Relaxed point defects in AgNa3Y4Se2S6 (R-3m)

Each is one defect in a periodic cell, named by the atoms that it adds and removes. Nearby atoms may have rearranged, and its site needn't be the most stable one. Unless it was free, the lattice is the bulk crystal's, which may come from another functional.

Y in place of one S atom (Ag4Na12S23Se8Y17, charge +3), loosely relaxed in r2SCAN:
64
Lattice="-8.028 -4.635 6.614 0 9.27 6.614 -8.028 4.635 -6.614" pbc="T T T"
S -6.075 3.533 -4.803
S -10.085 3.561 -4.802
S -8.069 7.055 -4.701
Y -6.119 5.832 -3.38
Y -8.132 2.387 -3.298
Y -4.087 2.388 -3.322
Se -8.057 4.715 -1.668
Na -12.127 0.046 -0.061
Na -10.116 3.534 -0.054
Na -4.085 0.038 0.019
Na -1.859 2.951 0.017
Na -6.102 3.468 -0.009
Na -8.246 7.016 0.03
Y -4.41 7.18 -0.018
Na -6.161 10.586 0.028
Ag -11.762 7.066 0.175
Se -12.137 2.37 1.628
Se -4.047 2.402 1.671
S -6.043 5.919 1.729
S -4.133 9.226 1.715
Se -8.092 9.314 1.707
S -10.144 -1.154 1.758
S -6.096 -1.116 1.789
S -8.082 2.408 1.769
S -10.103 5.801 1.819
S -12.129 9.275 1.804
S -14.152 5.785 1.902
S -2.147 5.864 1.859
Y -10.07 1.179 3.047
Y -6.052 1.202 3.228
Y -12.119 4.693 3.233
Y -4.103 -2.254 3.296
Y -8.116 4.665 3.298
Y -10.134 8.165 3.315
Y -2.087 1.199 3.352
Y -4.098 4.657 3.364
Y -0.114 4.701 3.352
Y -6.141 8.186 3.404
Y -2.065 8.171 3.36
S -6.113 3.55 4.705
S -4.108 0.079 4.801
S -8.11 6.96 4.806
S -10.112 10.472 4.806
S -6.071 10.506 4.803
Se -8.059 0.005 4.865
S -12.108 0.18 4.861
S -10.233 3.434 4.869
S -2.102 3.54 4.859
Se -12.125 6.941 4.934
Se -4.095 7.002 4.935
Ag -9.988 1.108 6.083
Ag -8.093 9.298 6.13
Na -6.076 -1.102 6.599
Na -7.529 2.419 6.6
Na -6.087 5.845 6.629
Na -10.071 5.867 6.607
Ag -15.86 9.006 6.64
Na -2.101 5.869 6.67
Se -8.118 4.616 8.276
Y -8.086 6.952 9.833
Y -6.094 3.525 9.947
S -10.151 5.835 11.306
S -6.139 5.829 11.414
S -8.122 2.361 11.458

Y in place of one S atom (Ag4Na12S23Se8Y17, charge +4, atomic moments summing to 0.4 μB), relaxed in r2SCAN:
64
Lattice="-8.028 -4.635 6.614 0 9.27 6.614 -8.028 4.635 -6.614" pbc="T T T"
S -6.088 3.51 -4.816
S -10.063 3.556 -4.803
S -8.041 7.055 -4.687
Y -6.104 5.745 -3.429
Y -8.14 2.368 -3.287
Y -4.08 2.389 -3.306
Se -8.037 4.728 -1.675
Na -10.115 3.533 -0.065
Na -4.088 0.03 0.036
Na -1.834 2.952 0.033
Na -6.108 3.464 -0.004
Na -8.295 6.986 0.043
Na -6.18 10.635 0.049
Ag -11.755 7.125 0.138
Y -4.279 7.104 0.131
Se -12.147 2.374 1.65
Se -4.033 2.422 1.668
S -6.068 5.921 1.744
S -4.148 9.243 1.743
Se -8.096 9.305 1.693
S -10.153 -1.158 1.765
S -6.103 -1.12 1.768
S -8.089 2.417 1.761
S -10.097 5.818 1.804
S -2.266 5.934 1.795
S -12.133 9.265 1.815
S -14.148 5.745 1.93
Y -10.062 1.174 3.035
Y -6.042 1.198 3.197
Y -12.048 4.722 3.187
Y -0.244 4.773 3.23
Y -4.106 -2.245 3.288
Y -2.087 1.187 3.345
Y -8.12 4.65 3.305
Y -10.136 8.174 3.331
Y -4.141 4.644 3.406
Y -6.158 8.192 3.429
Y -2.081 8.206 3.411
S -6.121 3.536 4.724
Se -8.016 -0.014 4.832
S -4.097 0.082 4.795
S -2.083 3.561 4.825
S -8.123 6.941 4.807
S -10.123 10.472 4.812
S -6.063 10.512 4.806
S -12.118 0.212 4.874
S -10.257 3.436 4.878
Se -12.129 6.909 4.939
Se -4.105 7.001 4.942
Ag -9.896 1.075 6.044
Ag -8.086 9.297 6.113
Na -6.065 -1.119 6.586
Na -6.094 5.841 6.642
Na -10.067 5.872 6.61
Ag -15.835 9.108 6.575
Na -12.121 9.304 6.554
Na -7.499 2.428 6.651
Na -2.1 5.87 6.67
Se -8.129 4.595 8.288
Y -8.079 6.949 9.811
Y -6.096 3.508 9.963
S -10.14 5.843 11.338
S -8.142 2.331 11.437
S -6.146 5.809 11.427

Y in place of one S atom (Ag4Na12S23Se8Y17, charge +2, atomic moments summing to 0.6 μB), loosely relaxed in r2SCAN:
64
Lattice="-8.028 -4.635 6.614 0 9.27 6.614 -8.028 4.635 -6.614" pbc="T T T"
S -10.104 3.545 -4.787
S -6.101 3.517 -4.828
S -8.071 7.024 -4.729
Y -8.131 2.378 -3.304
Y -4.086 2.389 -3.333
Se -8.05 4.71 -1.673
Y -4.439 7.195 -0.116
Na -4.086 0.032 0.014
Na -1.872 2.99 0.029
Na -6.102 3.444 -0.018
Na -10.104 3.531 -0.05
Na -8.234 7.002 0.018
Na -6.172 10.587 0.013
Ag -11.869 7.021 0.137
Se -12.122 2.362 1.611
Se -4.056 2.385 1.674
S -6.043 5.892 1.712
S -4.119 9.238 1.706
Se -8.108 9.317 1.684
S -10.121 -1.14 1.763
S -6.112 -1.107 1.802
S -8.089 2.382 1.771
S -10.103 5.825 1.795
S -12.131 9.294 1.813
S -14.124 5.805 1.874
S -2.081 5.829 1.932
Y -10.081 1.183 3.107
Y -14.12 1.182 3.228
Y -12.104 4.68 3.228
Y -4.107 -2.251 3.305
Y -6.063 1.216 3.254
Y -8.119 4.658 3.284
Y -10.132 8.164 3.308
Y -2.069 8.153 3.349
Y -2.082 1.192 3.351
Y -4.084 4.66 3.361
Y -0.073 4.682 3.371
Y -6.136 8.176 3.363
S -6.092 3.545 4.739
S -12.145 0.111 4.803
S -4.108 0.081 4.813
S -10.186 3.497 4.814
S -8.105 6.965 4.787
S -10.105 10.464 4.809
S -6.076 10.485 4.784
Se -8.062 0.012 4.904
S -2.085 3.517 4.852
Se -12.121 6.936 4.929
Se -4.107 7.003 4.933
Ag -10.027 1.141 6.131
Ag -8.111 9.316 6.275
Na -6.072 -1.093 6.62
Na -7.565 2.436 6.635
Na -6.09 5.849 6.625
Na -10.058 5.878 6.597
Na -2.101 5.865 6.649
Ag -15.87 9.147 6.624
Na -12.118 9.303 6.563
Se -8.109 4.637 8.281
Y -8.101 6.963 9.859
Y -6.087 3.525 9.953
S -10.139 5.812 11.338
S -6.131 5.838 11.419
S -8.104 2.368 11.456

Y in place of one Se atom (Ag4Na12S24Se7Y17, charge +1), loosely relaxed in r2SCAN:
64
Lattice="-8.028 -4.635 6.614 0 9.27 6.614 -8.028 4.635 -6.614" pbc="T T T"
S -8.03 6.904 -4.796
S -9.96 3.496 -4.725
S -6.099 3.496 -4.726
Y -9.96 5.764 -3.212
Y -6.103 5.761 -3.209
Y -8.029 2.365 -3.105
Na -10.558 3.103 -0.198
Na -5.501 3.103 -0.199
Na -8.04 7.749 -0.228
Y -8.032 4.792 0.175
S -10.036 -1.142 1.735
S -6.025 -1.141 1.734
Se -12.174 2.245 1.722
Se -3.888 2.245 1.721
S -8.032 2.481 1.671
S -9.945 5.729 1.711
S -6.12 5.73 1.715
S -14.024 5.794 1.735
S -2.034 5.792 1.734
S -12.022 9.248 1.743
S -4.038 9.248 1.741
Se -8.03 9.438 1.768
Y -10.047 1.164 3.228
Y -6.012 1.163 3.226
Y -12.079 4.61 3.262
Y -3.985 4.61 3.257
Y -10.028 8.128 3.272
Y -6.032 8.128 3.27
Y -8.03 4.574 3.514
S -2.02 3.529 4.746
S -12.013 -0.007 4.766
Se -8.03 0.028 4.845
S -4.047 -0.004 4.769
S -10.114 3.435 4.792
S -5.946 3.435 4.79
S -14.048 3.526 4.751
S -8.03 6.993 4.785
S -10.105 10.356 4.77
S -5.952 10.355 4.77
Se -12.033 6.933 4.86
Se -4.026 6.934 4.86
Na -9.962 -1.202 6.578
Na -6.097 -1.198 6.577
Na -8.032 2.294 6.587
Na -10.057 5.799 6.586
Na -5.997 5.8 6.586
Na -14.056 5.905 6.603
Na -2.002 5.909 6.603
Na -12.155 9.211 6.603
Na -3.908 9.215 6.599
Ag -11.614 2.571 6.735
Ag -4.432 2.569 6.723
Ag -8.028 8.763 6.718
Se -8.029 4.633 8.229
Y -8.03 0.003 9.818
Y -12.048 6.961 9.843
Y -4.01 6.964 9.843
Y -10.039 3.482 9.872
Y -6.022 3.482 9.872
Y -8.031 6.955 9.867
S -8.03 2.327 11.368
S -10.019 5.785 11.37
S -6.041 5.785 11.368
Ag -8.023 4.635 12.88

Y in place of one Se atom (Ag4Na12S24Se7Y17, charge +3), loosely relaxed in r2SCAN:
64
Lattice="-8.028 -4.635 6.614 0 9.27 6.614 -8.028 4.635 -6.614" pbc="T T T"
S -9.985 3.511 -4.759
S -6.077 3.509 -4.762
S -8.032 6.893 -4.76
Y -9.996 5.773 -3.254
Y -6.071 5.767 -3.252
Y -8.029 2.378 -3.248
Na -10.654 3.123 -0.207
Na -5.403 3.122 -0.207
Na -8.028 7.665 -0.205
Y -8.027 4.633 0.294
S -8.035 2.464 1.726
S -9.904 5.719 1.719
S -6.154 5.723 1.721
S -10.033 -1.123 1.755
S -6.03 -1.121 1.76
Se -12.153 2.251 1.754
Se -3.91 2.25 1.754
S -14.017 5.783 1.755
S -2.046 5.779 1.764
S -12.02 9.251 1.75
S -4.044 9.254 1.755
Se -8.03 9.405 1.751
Y -10.091 1.126 3.291
Y -5.971 1.135 3.291
Y -12.1 4.61 3.292
Y -3.968 4.599 3.296
Y -10.047 8.178 3.289
Y -6.019 8.179 3.292
Y -8.029 4.638 3.675
S -12.022 -0.002 4.771
S -4.043 -0.003 4.772
S -10.096 3.445 4.812
S -5.969 3.446 4.819
S -14.041 3.494 4.768
S -2.018 3.499 4.772
S -8.033 7.024 4.809
S -10.045 10.411 4.771
S -6.012 10.412 4.77
Se -8.03 0.028 4.861
Se -12.017 6.937 4.859
Se -4.043 6.935 4.858
Na -9.955 -1.214 6.6
Na -6.108 -1.213 6.6
Na -8.027 2.252 6.65
Na -10.092 5.829 6.648
Na -14.055 5.898 6.598
Na -2.003 5.9 6.601
Na -12.133 9.224 6.597
Na -3.929 9.223 6.599
Na -5.97 5.827 6.651
Ag -11.554 2.596 6.787
Ag -4.468 2.576 6.763
Ag -8.029 8.724 6.779
Se -8.031 4.634 8.249
Y -8.027 -0.012 9.842
Y -12.054 6.962 9.843
Y -4.004 6.956 9.844
Y -10.031 3.487 9.895
Y -6.028 3.483 9.892
Y -8.034 6.942 9.895
S -8.031 2.313 11.377
S -10.042 5.797 11.385
S -6.021 5.797 11.38
Ag -8.029 4.631 12.755

Y in place of one Se atom (Ag4Na12S24Se7Y17, charge +5), relaxed in r2SCAN:
64
Lattice="-8.028 -4.635 6.614 0 9.27 6.614 -8.028 4.635 -6.614" pbc="T T T"
S -9.978 3.514 -4.821
S -6.09 3.516 -4.821
S -8.032 6.881 -4.817
Na -10.633 3.149 -0.261
Na -5.406 3.127 -0.283
Na -8.038 7.623 -0.256
Y -8.018 4.622 0.504
Se -12.038 2.323 1.696
Se -4.025 2.323 1.702
Se -8.031 9.263 1.694
S -10.036 -1.102 1.784
S -6.026 -1.099 1.785
S -8.027 2.484 1.808
S -9.89 5.703 1.784
S -6.162 5.705 1.795
S -14.003 5.766 1.792
S -2.059 5.764 1.792
S -11.998 9.246 1.786
S -4.062 9.247 1.783
Y -13.962 1.215 3.102
Y -2.097 1.209 3.108
Y -8.034 11.485 3.098
Y -10.068 1.127 3.344
Y -5.995 1.124 3.35
Y -10.051 8.158 3.344
Y -6.009 8.155 3.342
Y -12.09 4.621 3.351
Y -3.971 4.627 3.354
Y -8.031 4.638 3.819
S -12.127 0.036 4.72
S -3.935 0.036 4.727
S -14.068 3.385 4.732
S -1.998 3.386 4.73
S -9.965 10.489 4.729
S -6.099 10.484 4.722
Se -8.033 0.026 4.91
S -10.111 3.436 4.872
S -5.95 3.436 4.875
Se -12.02 6.94 4.907
Se -4.041 6.943 4.91
S -8.03 7.041 4.869
Na -9.998 -1.175 6.57
Na -6.062 -1.17 6.57
Na -14.047 5.836 6.568
Na -2.019 5.833 6.569
Na -12.078 9.247 6.569
Na -3.983 9.245 6.569
Na -8.027 2.24 6.711
Na -10.087 5.841 6.7
Na -5.971 5.842 6.699
Ag -11.546 2.599 6.838
Ag -4.5 2.595 6.836
Ag -8.029 8.734 6.825
Se -8.031 4.635 8.275
Y -8.031 -0.01 9.829
Y -12.051 6.957 9.816
Y -4.012 6.958 9.824
Y -10.032 3.482 9.921
Y -6.031 3.483 9.92
Y -8.03 6.947 9.919
S -8.03 2.281 11.39
S -10.071 5.815 11.391
S -5.993 5.814 11.391
Ag -8.03 4.632 12.686

Y in place of one Se atom (Ag4Na12S24Se7Y17, charge +2, atomic moments summing to 0.5 μB), loosely relaxed in r2SCAN:
64
Lattice="-8.028 -4.635 6.614 0 9.27 6.614 -8.028 4.635 -6.614" pbc="T T T"
S -8.03 6.91 -4.796
S -9.959 3.499 -4.73
S -6.103 3.5 -4.734
Y -9.971 5.781 -3.232
Y -6.088 5.779 -3.234
Y -8.027 2.365 -3.117
Na -10.575 3.102 -0.197
Na -5.483 3.098 -0.199
Na -8.05 7.738 -0.232
Y -8.029 4.734 0.178
S -10.034 -1.142 1.737
S -6.023 -1.14 1.735
Se -12.165 2.25 1.733
Se -3.895 2.249 1.733
S -8.032 2.458 1.7
S -9.944 5.733 1.689
S -6.117 5.733 1.691
S -14.023 5.788 1.735
S -2.037 5.789 1.731
S -12.022 9.251 1.739
S -4.035 9.253 1.739
Se -8.031 9.43 1.773
Y -10.079 1.138 3.243
Y -5.983 1.138 3.242
Y -12.086 4.61 3.262
Y -3.978 4.616 3.255
Y -10.04 8.141 3.267
Y -6.019 8.14 3.265
Y -8.031 4.61 3.552
S -2.028 3.541 4.749
S -12.026 -0.005 4.776
Se -8.03 0.027 4.837
S -4.034 -0.005 4.774
S -10.086 3.443 4.786
S -5.972 3.443 4.784
S -14.043 3.534 4.757
S -8.029 6.985 4.785
S -10.095 10.356 4.784
S -5.96 10.352 4.782
Se -12.028 6.932 4.855
Se -4.032 6.933 4.854
Na -9.963 -1.204 6.577
Na -6.096 -1.203 6.576
Na -8.028 2.274 6.598
Na -10.067 5.811 6.597
Na -5.989 5.81 6.598
Na -14.058 5.912 6.606
Na -2 5.919 6.606
Na -12.149 9.215 6.6
Na -3.907 9.215 6.6
Ag -11.622 2.561 6.721
Ag -4.434 2.559 6.72
Ag -8.027 8.796 6.709
Se -8.03 4.629 8.232
Y -8.032 0.005 9.815
Y -12.059 6.963 9.839
Y -4.002 6.96 9.84
Y -10.041 3.474 9.879
Y -6.018 3.477 9.878
Y -8.028 6.95 9.871
S -8.028 2.32 11.366
S -10.028 5.79 11.362
S -6.03 5.79 11.364
Ag -8.026 4.632 12.866

Y in place of one Se atom (Ag4Na12S24Se7Y17, charge +4, atomic moments summing to 0.4 μB), loosely relaxed in r2SCAN:
64
Lattice="-8.028 -4.635 6.614 0 9.27 6.614 -8.028 4.635 -6.614" pbc="T T T"
S -9.98 3.512 -4.769
S -6.082 3.513 -4.77
S -8.03 6.886 -4.767
Na -10.639 3.134 -0.225
Na -5.423 3.133 -0.228
Na -8.033 7.649 -0.223
Y -8.029 4.635 0.389
Se -12.11 2.279 1.733
Se -3.952 2.279 1.731
S -8.031 2.459 1.744
S -9.917 5.723 1.735
S -6.144 5.725 1.738
Se -8.031 9.352 1.732
S -10.036 -1.11 1.767
S -6.025 -1.108 1.768
S -14.008 5.77 1.77
S -2.053 5.769 1.77
S -12.003 9.248 1.767
S -4.056 9.248 1.766
Y -14.027 1.173 3.248
Y -2.036 1.175 3.244
Y -8.029 11.566 3.248
Y -10.073 1.122 3.318
Y -5.987 1.124 3.317
Y -12.094 4.624 3.322
Y -3.967 4.622 3.32
Y -10.054 8.162 3.32
Y -6.007 8.164 3.319
Y -8.03 4.638 3.716
S -12.064 0.013 4.755
S -3.995 0.014 4.755
S -14.052 3.45 4.755
S -10.103 3.439 4.836
S -5.956 3.439 4.837
S -2.01 3.45 4.754
S -8.03 7.032 4.834
S -10.011 10.442 4.756
S -6.047 10.441 4.755
Se -8.03 0.023 4.881
Se -12.022 6.941 4.881
Se -4.038 6.94 4.88
Na -9.963 -1.207 6.595
Na -6.098 -1.204 6.594
Na -14.053 5.883 6.594
Na -2.009 5.884 6.594
Na -12.121 9.23 6.594
Na -3.937 9.229 6.595
Na -8.029 2.247 6.668
Na -10.095 5.83 6.667
Na -5.964 5.83 6.668
Ag -11.554 2.596 6.802
Ag -4.501 2.594 6.801
Ag -8.028 8.723 6.797
Se -8.03 4.635 8.257
Y -8.03 -0.002 9.835
Y -12.046 6.955 9.834
Y -4.014 6.954 9.836
Y -10.032 3.481 9.9
Y -6.027 3.481 9.901
Y -8.03 6.947 9.898
S -8.03 2.299 11.383
S -10.052 5.804 11.386
S -6.008 5.803 11.384
Ag -8.03 4.631 12.679

Y in place of one Na atom (Ag4Na11S24Se8Y17, charge +2), loosely relaxed in r2SCAN:
64
Lattice="-8.028 -4.635 6.614 0 9.27 6.614 -8.028 4.635 -6.614" pbc="T T T"
S -10.015 3.465 -4.794
S -8.016 6.934 -4.794
Y -10.039 5.808 -3.279
Y -6.036 5.812 -3.242
Se -8.019 4.594 -1.683
Na -10.019 3.536 0.018
Na -6.015 3.491 0.023
Na -2.017 3.509 0.026
Na -8.027 6.949 0.003
Na -6.038 10.375 -0.017
Ag -7.552 0.276 0.137
Ag -4.011 6.69 0.143
Ag -0.512 0.284 0.153
Se -12.041 2.281 1.642
S -13.956 -1.103 1.736
S -10.126 -1.101 1.739
Se -4.013 2.3 1.687
Se -8.03 9.293 1.675
S -6.038 -1.173 1.815
S -8.041 2.3 1.808
S -14.011 5.781 1.81
S -10.072 5.783 1.811
S -6.009 5.786 1.796
S -2.015 5.786 1.797
S -12.041 9.256 1.79
S -4.013 9.275 1.811
Y -10.021 8.09 3.244
Y -6.018 1.173 3.326
Y -16.042 4.643 3.313
Y -12.04 4.628 3.309
Y -8.036 4.646 3.312
Y -4.014 4.633 3.313
Y -6.013 8.089 3.287
Y -8.028 11.582 3.293
Y -4.013 11.556 3.328
Y -10.016 1.182 3.37
S -12.038 0.011 4.816
S -4.018 -0.018 4.802
S -14.014 3.471 4.804
S -10.064 3.474 4.803
S -6.02 3.47 4.813
S -2.004 3.473 4.817
S -8.038 6.961 4.765
S -6.049 10.437 4.796
Se -8.034 -0.04 4.927
Se -4.011 6.959 4.932
S -13.966 10.375 4.878
S -10.113 10.372 4.883
Se -12.04 6.971 4.968
Ag -4.016 2.318 6.253
Na -6.03 -1.099 6.63
Na -8.025 2.316 6.607
Na -10.015 5.74 6.597
Na -6.023 5.796 6.594
Na -2.006 5.791 6.598
Y -12.042 9.264 6.604
Na -4.021 9.265 6.607
Se -8.021 4.658 8.286
Y -10.036 3.455 9.902
Y -6.034 3.453 9.858
Y -8.023 6.942 9.909
Y -4.01 6.931 9.879
S -8.016 2.323 11.377
S -10.002 5.801 11.408

Y in place of one Na atom (Ag4Na11S24Se8Y17, charge +1, atomic moments summing to 0.5 μB), loosely relaxed in r2SCAN:
64
Lattice="-8.028 -4.635 6.614 0 9.27 6.614 -8.028 4.635 -6.614" pbc="T T T"
S -10.018 3.466 -4.797
S -8.021 6.932 -4.81
Y -10.029 5.801 -3.288
Y -6.031 5.81 -3.266
Se -8.015 4.605 -1.674
Na -4.021 0.008 -0.006
Na -10.018 3.534 0.016
Na -6.014 3.494 0.019
Na -2.017 3.501 0.029
Ag -4.02 6.655 0.042
Na -8.027 6.954 -0.002
Na -6.04 10.37 -0.015
Ag -7.587 0.241 0.116
Ag -0.441 0.234 0.111
Se -12.038 2.297 1.627
S -13.98 -1.098 1.729
S -10.105 -1.102 1.742
Se -4.016 2.302 1.692
Se -8.041 9.29 1.662
S -6.034 -1.168 1.815
S -8.031 2.302 1.808
S -14.016 5.784 1.814
S -10.069 5.79 1.807
S -5.999 5.794 1.807
S -2.027 5.793 1.8
S -12.037 9.261 1.805
S -4.011 9.268 1.803
Y -6.024 1.162 3.326
Y -16.047 4.643 3.316
Y -12.036 4.628 3.312
Y -8.046 4.649 3.311
Y -4.009 4.633 3.322
Y -10.022 8.091 3.265
Y -6.024 8.109 3.29
Y -12.046 11.572 3.306
Y -8.021 11.585 3.294
Y -4.022 11.557 3.286
Y -10.022 1.181 3.355
S -12.04 0.003 4.804
S -4.011 0 4.812
S -14.021 3.474 4.802
S -10.061 3.472 4.808
S -6.013 3.468 4.813
S -2.015 3.466 4.818
S -8.028 6.961 4.778
S -6.044 10.438 4.801
Se -8.042 -0.034 4.94
Se -4.016 6.969 4.934
S -13.994 10.365 4.89
S -10.095 10.375 4.875
Se -12.046 6.963 4.982
Ag -4.016 2.324 6.363
Na -6.03 -1.105 6.627
Na -8.025 2.319 6.61
Na -10.014 5.737 6.594
Na -6.014 5.796 6.601
Na -2.012 5.797 6.6
Y -12.038 9.265 6.609
Se -8.02 4.657 8.278
Y -10.032 3.464 9.905
Y -6.03 3.46 9.871
Y -8.019 6.949 9.909
S -8.019 2.326 11.39
S -10.006 5.802 11.406

Y in place of one Ag atom (Ag3Na12S24Se8Y17, charge +2), loosely relaxed in r2SCAN:
64
Lattice="-8.028 -4.635 6.614 0 9.27 6.614 -8.028 4.635 -6.614" pbc="T T T"
S -9.95 3.525 -4.872
S -6.108 3.531 -4.883
S -8.023 6.852 -4.877
Y -8.021 2.281 -3.24
Y -10.065 5.815 -3.24
Y -5.987 5.81 -3.238
Se -8.029 4.634 -1.683
Na -11.962 0.002 -0.003
Na -4.1 0.002 -0.003
Na -10.03 3.478 0.019
Na -6.025 3.48 0.015
Na -2.053 3.542 -0.006
Na -8.024 6.948 0.015
Ag -4.016 6.953 -0.003
Na -5.98 10.355 -0.002
Se -12.057 2.311 1.689
Se -4.003 2.31 1.691
Se -8.03 9.285 1.689
S -10.047 -1.169 1.816
S -6.006 -1.166 1.808
S -8.023 2.293 1.797
S -14.065 5.788 1.814
S -10.056 5.81 1.792
S -5.999 5.807 1.8
S -1.99 5.791 1.808
S -12.041 9.29 1.812
S -4.007 9.287 1.809
Y -4.02 -2.319 3.307
Y -10.025 1.174 3.305
Y -6.03 1.165 3.31
Y -12.023 4.638 3.305
Y -8.032 4.634 3.306
Y -4.02 4.64 3.305
Y -0.004 4.634 3.303
Y -10.032 8.098 3.307
Y -6.022 8.104 3.304
Y -4.021 11.586 3.303
S -12.04 -0.018 4.795
S -4.006 -0.015 4.797
S -14.062 3.482 4.794
S -10.059 3.462 4.816
S -5.994 3.464 4.811
S -1.991 3.48 4.798
S -8.023 6.979 4.809
S -10.044 10.441 4.795
S -6.009 10.438 4.801
Se -8.031 -0.017 4.925
Se -12.058 6.959 4.924
Se -4.002 6.96 4.924
Na -5.983 -1.091 6.61
Na -8.026 2.324 6.593
Ag -4.019 2.312 6.614
Na -2.049 5.716 6.608
Na -10.029 5.793 6.592
Na -6.026 5.791 6.595
Ag -8.032 9.268 6.612
Y -0.005 9.268 6.613
Se -8.03 4.636 8.296
Y -5.982 3.459 9.849
Y -8.02 6.996 9.849
Y -10.071 3.452 9.851
S -8.023 2.422 11.484
S -9.945 5.747 11.482
S -6.113 5.739 11.492
